Relaxed structures: amorphous SiO2/HfO2 with an oxide layer of 75% Cs and 25% Y

Each slab has the added oxide between SiO2 below and HfO2 above. Learned potentials melted, quenched and relaxed it. DFT then relaxed only its middle, for up to 12 steps.

A slab (Cs6Hf24O102Si24Y2), relaxed in r2SCAN:
158
Lattice="10.5 0 0 0 10.5 0 0 0 30" pbc="T T F"
O 7.487 4.775 5.122
O 4.785 4.361 5.231
O 6.222 2.207 5.394
O 2.153 3.563 5.591
O 9.976 4.324 5.555
O 9.567 6.902 5.587
Si 6.265 3.812 5.68
O 1.538 8.068 5.807
O 0.274 1.742 5.881
Si 8.825 5.439 5.885
O 8.296 1.01 6.048
O 9.984 9.557 5.976
O 6.051 10.086 5.954
Si 0.625 3.317 6.125
Si 3.409 4.463 6.114
O 2.889 5.972 6.136
O 4.306 8.141 6.211
Si 10.488 8.053 6.325
Si 6.728 1.001 6.378
Si 9.77 0.587 6.468
Si 2.859 7.511 6.575
Si 5.507 8.925 6.957
O 6.395 3.799 7.301
O 8.242 5.737 7.371
O 6.797 7.999 7.395
O 3.838 4.085 7.648
O 0.604 3.731 7.679
O 6.477 1.127 8.006
O 0.049 7.833 7.977
O 9.853 0.628 8.075
Si 7.15 6.618 8.188
O 2.609 7.785 8.159
Si 5.287 4.387 8.31
O 4.895 9.647 8.275
O 5.663 5.964 8.376
O 1.901 5.214 9.02
Si 5.686 0.31 9.19
Si 1.009 3.857 9.178
Si 2.263 6.726 9.449
Si 0.105 8.585 9.441
Si 0.14 0.994 9.485
O 1.22 2.232 9.511
O 7.873 6.498 9.606
O 5.508 3.771 9.739
O 0.858 10.034 9.705
O 9.109 8.802 10.008
O 4.661 1.217 10.081
O 10.281 4.388 10.072
O 1.06 7.527 10.232
O 6.756 10.061 10.225
O 3.339 6.337 10.621
O 9.665 1.306 10.768
O 7.809 3.06 10.755
O 3.185 3.589 11.067
Si 6.38 3.713 11.079
Si 7.914 9.203 11.056
Si 7.758 6.358 11.195
Si 4.055 2.171 11.407
Si 10.356 4.827 11.624
O 6.681 5.22 11.627
O 7.193 7.81 11.606
Si 8.865 2.355 11.772
Si 3.006 5.106 11.765
Cs 4.145 8.897 11.809
O 9.207 5.976 11.858
O 1.345 5.262 12.049
O 5.465 2.817 12.059
O 3.296 1.226 12.391
O 9.937 3.454 12.393
O 8.527 9.788 12.394
O 8.113 1.855 13.074
O 3.811 5.401 13.068
Cs 0.832 0.347 13.312
O 5.612 9.398 14.14
Y 7.613 0.092 14.159
Cs 6.288 4.765 14.563
Cs 2.597 6.595 15.37
Si 5.677 8.926 15.676
O 9.084 0.445 15.766
O 6.428 7.512 15.921
Cs 4.071 1.663 16.069
O 6.616 10.159 16.246
O 4.276 4.57 16.478
O 4.327 8.967 16.615
Cs 0.046 3.091 16.849
Hf 8.084 0.392 17.432
O 7.677 2.404 17.486
Y 7.301 7.16 17.857
O 8.517 8.905 18.14
Hf 4.099 4.652 18.316
O 8.634 5.415 18.276
O 2.853 0.312 18.477
O 2.472 3.458 18.512
O 2.697 6.157 18.567
Hf 4.33 9.366 18.615
O 5.788 0.256 18.756
O 6.058 5.44 18.791
O 9.432 0.579 18.993
Hf 7.316 3.654 18.965
O 5.315 3.033 19.061
O 5.529 7.864 19.246
O 9.337 3.468 19.711
O 2.688 8.608 19.735
O 0.114 7.24 19.942
Hf 9.361 5.581 20.134
Hf 9.236 8.96 20.054
O 7.976 7.264 20.24
Hf 2.274 0.175 20.309
Hf 5.438 1.408 20.331
Hf 2.131 6.825 20.257
Hf 2.042 3.294 20.379
O 0.847 1.812 20.511
O 7.307 2.191 20.459
Hf 9.245 1.611 20.639
Hf 5.972 6.449 20.58
O 3.509 1.999 20.677
O 4.043 5.533 20.823
O 7.466 4.947 20.9
O 0.83 4.956 20.857
O 0.43 9.883 20.909
O 4.239 10.172 20.867
O 7.923 10.184 20.948
O 2.342 3.345 22.52
O 5.844 3.341 22.518
O 9.339 3.343 22.517
O 2.346 8.594 22.524
O 5.84 8.593 22.518
O 9.341 8.592 22.52
O 2.342 0.622 22.716
O 5.84 0.621 22.717
O 9.341 0.619 22.714
O 2.342 5.872 22.714
O 5.842 5.87 22.712
O 9.342 5.871 22.715
Hf 0.591 4.76 23.002
Hf 4.092 4.758 23
Hf 7.591 4.758 23.001
Hf 0.591 10.009 23.005
Hf 4.09 10.007 23.006
Hf 7.589 10.008 23.002
Hf 2.341 2.095 24.104
Hf 5.841 2.095 24.105
Hf 9.34 2.096 24.102
Hf 2.343 7.343 24.106
Hf 5.842 7.345 24.102
Hf 9.342 7.345 24.105
O 4.089 0.948 24.531
O 7.591 0.95 24.527
O 0.591 0.95 24.529
O 0.588 3.392 24.476
O 4.093 3.39 24.476
O 7.591 3.392 24.478
O 0.593 6.199 24.529
O 4.093 6.197 24.527
O 7.592 6.199 24.526
O 0.591 8.64 24.48
O 4.095 8.639 24.482
O 7.589 8.641 24.477

A slab (Cs6Hf24O102Si24Y2), relaxed in r2SCAN:
158
Lattice="10.5 0 0 0 10.5 0 0 0 30" pbc="T T F"
O 8.751 1.072 5.08
O 0.899 1.515 5.197
O 9.747 3.645 5.287
O 7.981 8.925 5.357
O 6.188 0.344 5.558
O 3.649 1.097 5.612
O 9.071 6.394 5.564
Si 9.928 2.061 5.668
Si 7.746 10.481 5.797
O 7.373 4.471 5.936
Si 8.949 4.845 6.069
Si 2.13 1.106 6.195
Si 8.864 7.868 6.239
O 10.311 8.581 6.318
Si 5.07 1.144 6.41
O 5.533 2.681 6.576
O 1.906 10.106 6.772
Si 6.373 3.944 7.087
O 9.815 1.931 7.297
O 2.064 2.247 7.329
O 8.029 0.079 7.403
O 5.334 5.141 7.428
Si 0.784 9.171 7.455
O 9.45 4.824 7.626
O 8.181 7.773 7.724
O 4.922 0.519 7.91
O 1.421 7.861 8.141
Si 9.256 0.728 8.236
O 7.304 3.575 8.38
O 10.433 10.126 8.467
O 3.167 4.187 8.577
Si 4.35 5.271 8.696
Si 2.384 2.801 8.792
O 3.718 6.763 8.776
Si 8.488 4.549 8.929
O 3.462 9.443 9.07
Si 4.203 0.354 9.31
Si 8.371 7.442 9.299
O 3.197 1.59 9.519
O 7.84 5.928 9.459
O 8.637 1.221 9.627
Si 0.99 7.244 9.616
O 1.053 2.919 9.67
O 9.929 7.519 9.748
Si 3.508 8.026 9.804
O 5.181 5.001 10.072
O 9.264 3.961 10.198
O 1.304 5.752 10.178
O 7.609 8.444 10.287
O 5.229 0.095 10.548
O 2.047 8.049 10.555
Si 0.057 3.265 10.871
O 4.606 8.056 10.993
Si 8.602 1.234 11.244
O 4.744 2.639 11.233
Si 4.698 4.268 11.422
O 9.982 1.981 11.685
Si 5.089 9.45 11.706
O 3.268 4.863 11.82
Si 1.721 5.465 11.787
O 8.708 10.261 11.842
O 7.34 2.045 11.862
Si 7.942 8.796 11.882
O 0.763 4.134 12.026
Si 5.875 2.461 12.412
O 6.459 9.166 12.479
O 5.808 4.145 12.671
O 8.751 7.789 12.737
O 4.006 9.918 12.796
O 1.543 6.482 12.95
Cs 0.901 9.38 13.015
O 5.408 1.539 13.63
Cs 8.961 5.319 13.928
Si 4.206 0.426 14.146
O 2.8 1.09 14.42
Cs 4.18 7.237 14.582
Cs 2.151 3.748 14.808
O 4.806 10.056 15.338
Cs 7.185 0.279 16.505
O 10.305 4.913 16.49
O 2.613 6.033 16.982
Cs 2.535 0.106 17.128
O 5.222 3.47 17.814
Hf 0.91 5.25 17.909
O 2.312 3.769 18.077
Hf 4.011 5.133 18.13
O 5.264 6.699 18.224
O 7.282 9.135 19.409
O 7.332 1.422 19.524
Hf 5.526 2.57 19.525
O 0.277 6.635 19.528
O 0.293 9.093 19.531
O 3.873 1.279 19.572
O 0.033 1.574 19.648
O 10.496 4.117 19.55
O 3.037 6.238 19.628
O 3.796 8.868 19.57
O 7.53 6.669 19.756
Hf 5.678 7.867 19.763
Y 1.964 2.69 19.919
Hf 9.023 8.084 20.027
Hf 1.992 8.027 20.06
Hf 8.937 2.747 20.165
O 7.033 3.87 20.175
O 4.246 4.009 20.184
Y 0.274 0.112 21.233
Hf 3.821 0.066 21.225
Hf 7.184 0.119 21.182
Hf 0.215 5.361 21.234
Hf 7.403 5.446 21.289
Hf 3.506 5.39 21.371
O 5.563 9.392 21.361
O 8.849 9.424 21.437
O 1.875 4.233 21.489
O 5.459 6.474 21.477
O 2.15 9.392 21.463
O 9.064 4.228 21.613
O 2.156 1.433 21.731
O 5.546 1.495 21.651
O 8.849 1.537 21.737
O 9.114 6.789 21.703
O 1.907 6.803 21.759
O 7.257 0.35 23.399
O 0.251 0.356 23.401
O 3.753 0.351 23.398
O 0.259 5.606 23.406
O 3.751 5.599 23.403
O 7.252 5.6 23.401
O 0.254 2.884 23.592
O 3.754 2.877 23.595
O 7.256 2.876 23.595
O 0.256 8.132 23.595
O 3.754 8.126 23.597
O 7.256 8.126 23.596
Hf 2.002 1.765 23.881
Hf 5.504 1.763 23.882
Hf 9.006 1.764 23.884
Hf 2.004 7.013 23.889
Hf 5.504 7.013 23.886
Hf 9.006 7.015 23.885
Hf 0.255 4.35 24.987
Hf 3.753 4.348 24.986
Hf 7.255 4.348 24.984
Hf 0.255 9.602 24.985
Hf 3.755 9.6 24.983
Hf 7.256 9.599 24.984
O 2.003 0.394 25.353
O 5.504 0.392 25.355
O 9.003 0.392 25.359
O 2.002 3.2 25.41
O 5.505 3.2 25.409
O 9.006 3.201 25.412
O 2.005 5.643 25.366
O 5.503 5.641 25.359
O 9.002 5.642 25.356
O 2.005 8.453 25.413
O 5.505 8.451 25.409
O 9.006 8.451 25.412

A slab (Cs6Hf24O102Si24Y2), relaxed in r2SCAN:
158
Lattice="10.5 0 0 0 10.5 0 0 0 31" pbc="T T F"
O 8.5 3.417 5.276
O 6.526 1.433 5.795
Si 7.221 2.867 6.196
O 3.839 0.305 6.364
O 5.876 3.805 6.409
Si 9.366 3.855 6.666
Si 5.399 0.698 6.761
O 9.153 5.465 6.818
O 0.466 3.497 6.886
O 6.089 9.77 7.029
O 1.533 9.385 7.215
Si 2.679 0.043 7.512
O 8.234 2.994 7.548
O 3.312 3.668 7.509
O 7.688 7.738 7.606
O 1.906 1.447 7.744
Si 4.943 3.433 7.719
Si 1.785 3.06 7.811
Si 8.811 6.591 7.939
O 5.182 1.82 7.951
O 10.291 7.312 8.131
Si 6.584 8.789 8.196
Si 1.046 8.331 8.394
O 2.461 7.602 8.838
O 5.242 8.067 8.819
O 5.672 4.279 8.899
O 3.459 9.999 8.858
O 8.081 5.749 9.136
O 7.314 9.8 9.245
O 1.367 3.552 9.307
Si 3.756 8.474 9.39
O 0.505 9.265 9.608
Si 6.921 4.818 9.799
O 9.393 0.585 10.025
O 1.507 1.092 10.141
O 7.521 3.429 10.358
Si 0.332 0.069 10.498
Si 1.501 2.618 10.645
Si 8.006 10.463 10.559
O 3.596 8.477 10.988
O 6.342 5.612 11.082
O 7.391 1.182 11.387
O 2.877 2.85 11.438
O 5.242 2.296 11.6
Si 6.817 2.662 11.605
O 0.358 2.706 11.803
O 8.196 9.361 11.794
O 5.734 9.648 11.907
O 0.366 0.038 12.142
Si 4.195 9.341 12.226
O 3.51 0.316 12.341
Si 3.886 1.92 12.343
Si 6.917 5.391 12.632
O 6.965 3.71 12.848
Si 0.237 1.491 12.944
Si 6.992 9.521 12.916
O 8.3 6.02 12.981
Cs 2.751 5.41 13.216
O 9.267 1.688 13.526
O 5.622 5.97 13.504
O 4.147 8.326 13.492
O 7.13 0.28 13.906
O 3.81 2.456 13.867
Cs 10.033 8.051 13.871
O 6.741 8.275 13.909
O 1.382 1.61 14.053
Si 5.372 7.414 14.278
Si 8.391 0.95 14.73
Cs 9.612 4.352 14.898
Si 2.569 2.332 14.992
O 9.324 10.357 15.441
O 2.087 3.75 15.516
O 7.92 2.019 15.804
O 4.941 7.214 15.754
O 2.988 1.48 16.278
Cs 5.827 4.145 16.597
Cs 5.439 10.018 16.776
Cs 1.868 8.168 17.405
Y 9.261 0.986 17.452
O 10.154 3.074 17.48
Y 1.855 2.522 17.904
O 0.818 0.609 18.167
O 8.207 4.94 18.209
O 0.473 5.421 18.193
O 7.623 0.054 18.27
Si 9.721 4.394 18.321
O 2.642 1.603 19.816
O 9.36 1.404 19.917
O 9.843 3.989 19.924
O 2.541 4.199 19.854
O 5.888 6.727 19.877
O 2.542 6.754 19.922
O 5.849 1.489 19.97
O 5.848 4.247 19.978
O 9.614 9.372 19.988
O 2.513 9.546 19.995
O 5.771 9.488 20.029
O 9.453 6.535 20.13
Hf 0.672 0.224 20.203
Hf 7.58 0.246 20.205
Hf 7.583 5.582 20.196
Hf 0.823 5.6 20.313
Hf 4.219 5.58 20.404
Hf 4.198 0.326 20.466
Hf 9.441 2.77 21.511
Hf 2.469 2.918 21.497
Hf 5.96 2.88 21.486
Hf 5.952 8.138 21.505
Hf 9.455 8.085 21.503
Hf 2.464 8.184 21.523
O 0.75 1.753 21.602
O 7.67 1.764 21.733
O 0.773 7.046 21.749
O 7.633 7.003 21.698
O 7.781 4.283 21.802
O 4.221 7.007 21.815
O 4.185 1.77 21.874
O 7.704 9.496 21.904
O 0.82 4.306 21.953
O 4.175 4.304 21.968
O 0.776 9.544 21.97
O 4.18 9.54 22.023
O 2.476 3.139 23.633
O 5.973 3.143 23.636
O 9.479 3.147 23.632
O 2.478 8.391 23.624
O 5.978 8.394 23.629
O 9.477 8.396 23.633
O 2.479 0.417 23.827
O 5.98 0.422 23.822
O 9.479 0.423 23.819
O 2.477 5.665 23.82
O 5.979 5.669 23.823
O 9.476 5.673 23.83
Hf 0.724 4.554 24.115
Hf 4.227 4.55 24.114
Hf 7.728 4.557 24.117
Hf 0.728 9.805 24.111
Hf 4.229 9.804 24.111
Hf 7.729 9.806 24.111
Hf 2.478 1.888 25.217
Hf 5.979 1.888 25.217
Hf 9.479 1.89 25.213
Hf 2.479 7.138 25.208
Hf 5.979 7.141 25.212
Hf 9.478 7.143 25.218
O 0.727 0.739 25.64
O 4.231 0.741 25.638
O 7.729 0.74 25.639
O 0.724 3.182 25.589
O 4.224 3.183 25.593
O 7.73 3.181 25.587
O 0.73 5.992 25.641
O 4.228 5.992 25.634
O 7.726 5.993 25.646
O 0.73 8.433 25.583
O 4.227 8.433 25.582
O 7.727 8.435 25.585

A slab (Cs6Hf24O102Si24Y2), relaxed in r2SCAN:
158
Lattice="10.5 0 0 0 10.5 0 0 0 30" pbc="T T F"
O 1.021 2.878 5.23
O 8.848 3.365 5.21
O 9.662 0.844 5.36
O 3.728 3.622 5.395
O 1.872 5.429 5.417
O 8.555 5.945 5.439
O 8.934 8.699 5.357
O 5.6 1.878 5.698
Si 10.038 2.383 5.75
O 6.349 4.383 5.691
Si 2.183 3.877 5.825
Si 7.954 4.515 5.956
O 3.03 7.819 6.044
Si 5.149 3.364 6.143
Si 8.817 10.15 6.092
Si 9.135 7.288 6.159
O 4.617 9.996 6.212
O 7.244 10.468 6.209
O 0.26 7.228 6.336
Si 1.817 6.752 6.372
Si 5.798 0.552 6.588
Si 4.233 8.568 6.879
O 5.679 7.827 7.074
O 10.024 2.492 7.378
O 2.139 3.711 7.446
O 8.223 7.359 7.518
O 8.171 4.303 7.571
O 9.385 9.998 7.593
O 4.959 3.397 7.771
O 2.187 6.271 7.883
O 5.723 0.973 8.171
Si 6.803 7.678 8.243
Si 9.48 3.697 8.319
O 0.044 4.913 8.422
O 3.749 8.803 8.393
O 1.15 9.013 8.39
Si 1.66 4.864 8.478
Si 4.951 2.242 8.904
Si 10.202 9.527 8.874
O 3.397 2.064 9.376
Si 2.453 8.915 9.388
O 9.593 8.225 9.615
O 7.01 8.255 9.728
O 9.229 3.057 9.768
O 10.18 0.242 9.908
O 2.353 4.502 9.877
O 5.771 2.728 10.222
Si 2.594 2.988 10.48
O 2.663 10.123 10.492
O 2.053 7.862 10.588
Si 8.412 8.105 10.702
O 1.115 2.545 10.925
Si 10.023 2.885 11.195
O 8.445 6.692 11.425
Si 9.839 0.006 11.485
Si 5.262 3.468 11.595
O 8.523 9.487 11.596
O 3.655 3.151 11.697
O 5.564 5.058 11.816
Si 2.088 9.128 11.757
O 9.488 1.525 11.972
O 9.778 4.271 11.955
O 0.583 9.723 12.139
Si 9.135 5.683 12.608
Cs 5.287 0.036 12.709
O 6.112 3.043 12.924
O 2.962 8.806 12.99
Cs 2.621 5.859 13.24
Si 6.263 4.698 13.35
O 7.811 5.127 13.398
O 10.204 6.42 13.45
O 5.373 5.196 14.54
O 4.05 1.239 14.812
O 1.239 1.552 14.834
Cs 8.854 1.294 15.268
Cs 0.575 8.655 15.414
Si 2.611 1.373 15.622
Cs 4.761 8.163 15.723
Cs 0.221 4.375 15.782
O 2.914 6.101 16.545
O 2.669 10.473 16.542
O 2.954 2.759 16.578
Y 4.593 4.474 16.579
O 6.875 10.13 16.582
Y 5.269 1.074 16.708
O 6.356 2.926 16.683
O 8.902 1.48 18.192
O 6.156 5.058 18.19
O 1.132 8.242 18.202
O 1.131 4.632 18.341
O 8.759 4.756 18.35
O 6.302 8.069 18.349
O 8.828 8.133 18.337
O 1.168 1.25 18.385
O 3.618 8.269 18.387
O 3.818 1.191 18.493
Hf 7.478 3.007 18.545
O 3.631 4.577 18.52
Hf 2.334 6.485 18.499
Hf 7.443 9.81 18.547
O 6.467 1.167 18.622
Hf 2.32 9.986 18.636
Hf 2.3 2.919 18.774
Hf 7.519 6.484 18.847
Hf 10.125 1.246 19.821
Hf 10.231 8.231 19.83
Hf 10.191 4.701 19.875
Hf 4.905 8.193 19.937
O 6.076 3.098 20.036
Hf 4.96 4.788 19.997
O 0.791 6.475 19.989
Hf 5.03 1.199 20.057
O 6.066 9.854 20.129
O 0.804 9.959 20.058
O 0.789 2.965 20.187
O 8.781 10.021 20.236
O 8.75 2.978 20.329
O 3.529 6.465 20.299
O 6.12 6.475 20.329
O 3.543 2.915 20.435
O 8.806 6.454 20.396
O 3.531 9.968 20.384
O 9.919 1.219 22.033
O 9.92 4.714 22.037
O 9.92 8.219 22.035
O 4.672 1.222 22.052
O 4.67 4.72 22.052
O 4.673 8.216 22.051
O 2.144 1.218 22.24
O 7.391 1.215 22.236
O 2.146 4.714 22.242
O 7.391 4.716 22.23
O 2.147 8.219 22.241
O 7.392 8.215 22.227
Hf 3.262 2.966 22.538
Hf 8.509 2.966 22.515
Hf 3.263 6.467 22.535
Hf 8.511 6.465 22.515
Hf 3.261 9.969 22.534
Hf 8.508 9.965 22.514
Hf 0.668 1.215 23.623
Hf 5.927 1.214 23.634
Hf 0.672 4.713 23.625
Hf 5.928 4.715 23.631
Hf 0.671 8.216 23.622
Hf 5.929 8.213 23.63
O 4.633 2.97 24.011
O 7.076 2.966 24.048
O 9.877 2.965 23.99
O 4.632 6.467 24.011
O 7.076 6.465 24.046
O 9.878 6.466 23.989
O 4.632 9.969 24.006
O 7.075 9.96 24.048
O 9.876 9.971 23.988
O 1.819 2.963 24.059
O 1.818 6.466 24.051
O 1.817 9.966 24.055

A slab (Cs6Hf24O102Si24Y2), relaxed in r2SCAN:
158
Lattice="10.5 0 0 0 10.5 0 0 0 30" pbc="T T F"
O 0.058 4.29 5.039
O 0.013 8.662 5.031
O 9.067 2.102 5.148
O 8.322 10.027 5.11
O 1.52 6.485 5.282
O 8.272 7.332 5.305
O 6.614 1.457 5.429
O 2.605 4.09 5.404
O 2.578 8.879 5.371
O 8.034 4.657 5.501
Si 9.26 3.594 5.708
Si 9.034 8.709 5.681
Si 8.101 0.973 5.784
Si 1.323 4.971 5.779
Si 1.286 8.006 5.759
O 4.821 10.1 5.794
O 4.25 2.17 5.888
O 4.728 7.453 5.925
O 4.949 4.838 6.227
Si 3.943 8.838 6.221
Si 5.319 1.043 6.284
Si 3.852 3.66 6.316
Si 8.076 6.075 6.308
Si 5.199 6.271 6.931
O 6.773 6.34 7.192
O 9.481 3.463 7.325
O 9.126 8.83 7.305
O 8.233 0.871 7.407
O 1.112 4.947 7.407
O 9.29 6.03 7.39
O 1.049 8.034 7.372
O 3.565 8.89 7.8
O 5.707 0.946 7.875
O 3.523 3.583 7.877
Si 10.117 4.784 8.029
Si 10.39 8.672 8.308
O 4.507 6.543 8.378
Si 7.152 0.854 8.626
O 1.491 1.993 8.653
O 0.321 10.156 8.812
Si 3.558 7.748 8.991
Si 2.775 2.898 9.09
O 2.245 6.881 9.5
Si 0.607 1.01 9.612
O 7.294 2.161 9.586
O 0.034 5.034 9.578
O 9.975 7.809 9.619
O 7.299 10.044 9.561
O 2.451 4.217 9.913
O 9.785 1.789 10.1
O 3.636 2.001 10.141
Si 1.551 5.522 10.093
O 4.11 8.64 10.21
Si 8.374 2.136 10.809
O 1.458 0.742 10.964
Si 7.408 9.866 11.186
Si 9.737 7.689 11.274
Si 2.838 1.444 11.465
O 8.345 3.566 11.546
O 9.219 6.145 11.649
O 8.438 8.691 11.563
O 7.948 0.839 11.748
O 1.655 5.539 11.712
Si 4.338 9.204 11.741
O 5.97 9.506 11.825
O 0.527 8.166 12.045
O 3.713 0.223 12.067
Cs 5.298 5.379 12.126
O 2.431 2.76 12.375
Si 9.138 4.722 12.473
O 3.85 8.087 12.735
O 0.054 3.947 12.809
Si 1.672 4.216 12.787
Y 1.839 7.197 13.687
O 8.224 4.899 13.793
O 2.423 4.925 13.981
Cs 0.053 10.387 14.045
O 10.351 6.79 14.464
Cs 5.806 8.805 15.013
Hf 9.06 5.853 15.443
O 2.467 8.23 15.373
Cs 7.042 2.208 15.525
O 10.052 4.568 16.44
O 7.819 7.139 16.396
O 9.905 1.792 16.519
O 10.159 9.132 16.7
O 7.565 10.18 16.965
O 2.182 0.051 17.166
Cs 2.363 4.962 17.191
O 4.59 7.479 17.153
Hf 2.938 8.621 17.259
Hf 0.272 0.368 17.506
Hf 8.601 8.544 17.727
O 7.655 4.271 17.836
Hf 9.533 3.369 17.995
Y 6.248 6.561 18.23
O 5.888 1.811 18.294
O 1.644 7.708 18.416
Hf 7.122 0.385 18.801
O 5.038 4.769 18.781
O 6.598 8.827 18.873
O 0.399 1.866 18.965
O 8.568 6.973 19.069
O 9.316 10.087 19.066
O 8.319 2.034 19.28
O 10.305 4.541 19.323
O 3.649 9.166 19.307
Hf 6.588 3.428 19.383
Cs 3.321 1.654 19.576
O 5.467 6.903 20.262
Hf 1.914 8.348 20.271
Hf 9.963 0.95 20.461
Hf 9.468 5.898 20.512
Hf 5.238 8.855 20.493
Hf 4.206 5.209 20.646
O 6.355 0.106 20.709
O 1.14 10.223 20.751
O 5.312 3.48 20.947
O 7.735 4.256 20.919
O 2.566 4.128 20.968
O 0.386 7.259 20.967
O 2.952 6.923 21.271
O 8.607 1.317 21.913
O 0.609 1.847 22.046
O 3.607 9.564 22.019
O 0.243 5.046 22.247
O 8.565 6.191 22.316
O 5.148 5.405 22.432
O 8.737 9.022 22.372
O 6.052 8.779 22.514
Hf 1.941 0.229 22.713
Hf 1.656 3.574 22.678
Hf 6.64 3.887 22.699
Hf 7.082 0.125 22.781
O 5.945 1.965 22.854
Hf 1.548 6.836 22.935
O 1.09 8.805 23.05
O 2.968 2.125 23.205
Hf 7.219 7.308 23.461
Hf 9.639 1.81 23.624
O 8.273 3.305 23.745
O 2.584 5.031 23.684
Hf 9.428 5.118 23.841
Hf 4.427 8.945 23.916
O 7.15 5.381 24.147
O 3.131 7.358 24.142
Hf 9.812 9.088 24.082
O 0.46 0.36 24.234
Hf 4.438 5.618 24.247
O 8.462 0.266 24.289
Hf 4.554 1.715 24.287
O 0.236 3.498 24.266
O 0.011 6.778 24.327
O 3.233 0.007 24.446
O 5.746 0.026 24.407
O 5.516 7.331 24.68
O 4.885 3.665 24.761
O 8.278 8.066 24.854

A slab (Cs6Hf24O102Si24Y2), relaxed in r2SCAN:
158
Lattice="10.5 0 0 0 10.5 0 0 0 30" pbc="T T F"
O 4.976 3.59 5.238
O 7.311 4.863 5.289
O 5.118 6.359 5.298
O 5.819 0.955 5.439
O 6.064 8.851 5.35
O 8.697 2.614 5.544
O 8.28 0.032 5.571
O 0.345 1.408 5.617
O 3.318 1.573 5.716
Si 5.746 4.946 5.754
Si 4.845 2.131 5.99
O 9.864 5.05 6.047
Si 5.002 7.804 6.028
O 3.46 8.271 5.953
Si 6.719 10.214 5.975
Si 9.296 1.217 6.12
Si 8.514 4.124 6.102
Si 1.825 1.175 6.294
O 1.703 10.051 6.3
O 1.164 7.209 6.505
Si 2.095 8.552 6.78
Si 0.31 5.913 7.079
O 5.679 4.941 7.387
O 5.481 2.404 7.5
O 1.847 2.175 7.582
O 7.958 3.794 7.598
O 5.318 7.782 7.628
O 6.62 9.999 7.612
O 9.252 0.925 7.75
O 1.253 4.799 7.811
Si 6.4 3.652 8.071
O 9.771 6.56 8.104
O 2.117 8.838 8.378
Si 1.799 3.466 8.56
Si 5.643 9.071 8.561
O 8.858 8.914 8.778
O 4.357 10.012 8.879
Si 8.972 0.029 9.077
O 3.318 3.697 9.132
Si 9.383 7.505 9.401
Si 2.956 9.598 9.539
O 6.035 3.823 9.635
O 0.931 2.823 9.781
O 7.626 0.542 9.88
O 6.228 8.54 9.949
O 10.196 0.405 10.039
O 2.238 0.386 10.18
Si 4.483 4.07 10.19
O 0.283 7.57 10.283
O 8.143 7.031 10.35
O 4.2 5.63 10.522
Si 0.931 1.324 10.612
O 3.352 8.402 10.551
Cs 8.943 3.753 11.037
Si 3.856 7.048 11.25
Si 6.806 0.267 11.253
O 5.151 0.446 11.324
Si 6.936 7.831 11.358
O 4.552 3.15 11.539
Si 0.835 7.354 11.803
O 2.382 6.735 12.007
O 5.312 7.359 11.969
O 7.288 9.383 11.984
O 0.745 1.699 12.113
O 6.939 1.695 12.15
Si 5.225 1.817 12.277
O 10.326 6.207 12.423
O 7.636 6.958 12.702
O 0.599 8.717 12.656
Si 9.014 6.462 13.401
O 4.766 1.771 13.773
Cs 5.85 4.819 14.241
O 8.764 5.102 14.222
Si 0.445 8.683 14.321
O 9.581 7.608 14.43
Cs 1.87 1.421 14.554
Cs 4.794 9.251 14.637
Cs 8.335 1.548 14.803
Cs 2.085 5.466 14.891
O 1.849 8.245 14.891
O 10.199 9.85 15.162
O 0.452 3.559 16.395
Y 9.088 4.929 16.406
Y 8.78 8.507 16.415
O 7.198 6.798 16.575
O 7.159 10.01 16.774
O 7.331 3.629 16.854
O 10.257 6.804 16.895
O 2.382 1.472 18.095
O 4.882 5.074 18.136
Hf 1.066 3.288 18.229
O 2.128 5.207 18.16
Hf 6.098 6.822 18.21
O 4.868 8.576 18.18
O 10.316 1.542 18.341
O 10.004 9.069 18.254
O 5.37 1.595 18.379
O 2.047 8.549 18.357
Hf 6.263 3.529 18.47
O 10.098 4.825 18.466
Hf 0.9 6.79 18.502
Hf 6.25 10.145 18.484
Hf 1.17 10.39 18.665
O 7.347 8.236 18.991
O 7.271 5.442 19.119
O 7.84 0.095 19.702
O 7.832 3.078 19.697
Hf 3.77 1.615 19.775
O 2.572 3.311 19.831
Hf 3.575 5.108 19.796
Hf 9.146 1.603 19.933
Hf 3.599 8.511 19.855
Hf 8.972 8.801 19.906
Hf 8.921 4.865 19.988
O 2.425 6.798 20.141
O 2.557 10.381 20.098
O 9.978 6.886 20.156
O 5.043 3.396 20.316
O 4.993 6.848 20.25
O 5.041 10.266 20.306
O 10.327 3.288 20.409
O 10.384 10.365 20.39
O 3.885 1.592 22.003
O 9.136 1.588 22.002
O 3.887 5.085 21.997
O 9.134 5.09 21.997
O 3.884 8.601 21.995
O 9.133 8.6 21.993
O 1.16 1.59 22.201
O 6.41 1.587 22.191
O 1.157 5.087 22.195
O 6.408 5.083 22.198
O 1.158 8.592 22.191
O 6.407 8.587 22.195
Hf 0.044 3.337 22.489
Hf 5.292 3.334 22.488
Hf 0.045 6.84 22.481
Hf 5.297 6.835 22.485
Hf 0.041 10.34 22.486
Hf 5.291 10.338 22.483
Hf 2.628 1.589 23.588
Hf 7.875 1.585 23.584
Hf 2.63 5.087 23.58
Hf 7.88 5.084 23.583
Hf 2.629 8.592 23.578
Hf 7.88 8.589 23.58
O 1.479 3.341 24.015
O 3.92 3.339 23.961
O 6.728 3.333 24.013
O 9.167 3.339 23.957
O 1.483 6.84 24.003
O 3.921 6.841 23.95
O 6.733 6.835 24.009
O 9.172 6.841 23.951
O 1.476 10.337 24.012
O 3.918 10.34 23.957
O 6.724 10.338 24.009
O 9.167 10.337 23.958
